Relaxed structures: CoAl(110) on Sc2O3(110) (bixbyite structure)

The metal film is strained to fit the substrate, and the learned potential PET-MAD placed it. DFT then relaxed the substrate's upper half and the film's two nearest planes, with the rest of the film rigid.

The substrate's slab alone (48 O and 32 Sc atoms), relaxed in r2SCAN+rVV10:
80
Lattice="-2.8328 8.0123 0 -8.4983 0 0 0 0 31.668" pbc="T T F"
O -3.142 1.201 5.5
O -3.72 6.732 5.508
Sc -7.443 5.086 5.617
O -8.065 7.026 5.58
O -6.386 3.327 5.669
Sc -4.467 2.662 5.793
O -9.337 4.728 5.83
Sc -10.151 6.725 5.796
O -7.642 0.672 5.874
Sc -1.221 0.722 5.96
O -3.653 3.979 7
Sc -6.903 7.855 7.01
Sc -7.137 2.012 7.245
O -6.36 5.746 7.156
O -9.188 2.316 7.304
Sc -4.261 5.977 7.326
O -5.024 1.665 7.42
Sc -1.625 4.112 7.621
O -2.196 6.198 7.683
O -4.843 7.965 7.674
O -7.681 0.731 8.933
Sc -4.477 3.147 8.887
O -7.677 7.304 8.915
O -6.605 3.238 8.996
Sc -1.202 1.279 9.107
Sc -6.884 5.287 9.134
O -8.908 4.862 9.195
O -2.437 3.002 9.269
O -4.722 5.174 9.267
Sc -9.705 6.878 9.362
O -2.162 0.096 10.507
Sc -6.889 1.864 10.559
O -4.737 2.042 10.587
Sc -1.422 4.009 10.836
O -2.42 5.863 10.77
Sc -7.082 8.01 10.808
O -8.91 2.149 10.91
O -6.601 5.97 11.083
Sc -4.452 6.153 11.085
O -9.168 7.912 11.157
Sc -1.623 1.147 12.319
O -6.604 2.821 12.402
O -8.908 4.99 12.41
O -2.429 3.139 12.473
Sc -4.459 2.721 12.59
Sc -10.119 6.715 12.57
O -3.655 0.722 12.72
O -4.739 4.774 12.662
O -3.655 7.283 12.732
Sc -6.884 4.873 12.848
O -0.678 1.776 14.045
O -9.3 7.995 13.977
Sc -9.713 3.85 14.051
Sc -7.085 2.002 14.259
Sc -4.259 6.008 14.293
O -6.333 6.34 14.259
O -2.172 5.66 14.366
Sc -4.47 0.152 14.513
O -5.009 2.231 14.574
O -7.677 4.009 14.651
Sc -10.15 7.106 15.805
O -2.044 3.248 15.867
O -4.857 4.715 15.919
O -3.761 7.242 15.9
O -7.569 1.198 16.133
Sc -1.217 1.267 16.063
Sc -6.862 5.294 16.142
O -3.283 0.88 16.156
O -8.081 7.011 16.218
Sc -4.114 2.84 16.459
O -7.792 4.085 17.477
Sc -4.012 5.781 17.463
O -10.416 5.99 17.459
Sc -1.465 3.984 17.646
Sc -7.094 7.987 17.61
O -5.344 1.708 17.816
Sc -7.347 2.216 17.805
O -5.894 6.429 17.837
O -0.845 1.958 17.983
O -3.442 3.921 18.064

The strained film alone (24 Al and 24 Co atoms), relaxed in r2SCAN+rVV10:
48
Lattice="-2.8328 8.0123 0 -8.4983 0 0 0 0 31.668" pbc="T T F"
Al -3.622 0.7 20.014
Al -8.343 2.036 20.014
Al -4.566 3.371 20.014
Al -9.288 4.706 20.014
Al -5.511 6.042 20.014
Al -10.232 7.377 20.014
Co -1.26 0.032 20.168
Co -5.982 1.367 20.168
Co -2.205 2.702 20.168
Co -6.926 4.038 20.168
Co -3.149 5.373 20.168
Co -7.87 6.709 20.168
Al -5.512 0.032 22.065
Co -7.872 0.699 22.102
Al -1.735 1.367 22.065
Co -4.095 2.034 22.102
Al -6.457 2.703 22.065
Co -8.816 3.37 22.102
Al -2.679 4.038 22.065
Co -5.039 4.705 22.102
Al -7.401 5.374 22.065
Co -9.761 6.04 22.102
Al -3.624 6.709 22.065
Co -5.984 7.376 22.102
Co -1.262 0.032 24.056
Al -3.623 0.699 24.056
Co -5.983 1.367 24.056
Al -8.344 2.035 24.056
Co -2.206 2.702 24.056
Al -4.567 3.37 24.056
Co -6.928 4.038 24.056
Al -9.288 4.706 24.056
Co -3.151 5.373 24.056
Al -5.511 6.041 24.056
Co -7.872 6.709 24.056
Al -10.233 7.376 24.056
Al -5.511 0.032 26.049
Co -7.872 0.699 26.049
Al -1.734 1.367 26.049
Co -4.095 2.035 26.049
Al -6.456 2.702 26.049
Co -8.816 3.37 26.049
Al -2.678 4.038 26.049
Co -5.039 4.706 26.049
Al -7.4 5.373 26.049
Co -9.761 6.041 26.049
Al -3.623 6.709 26.049
Co -5.983 7.376 26.049
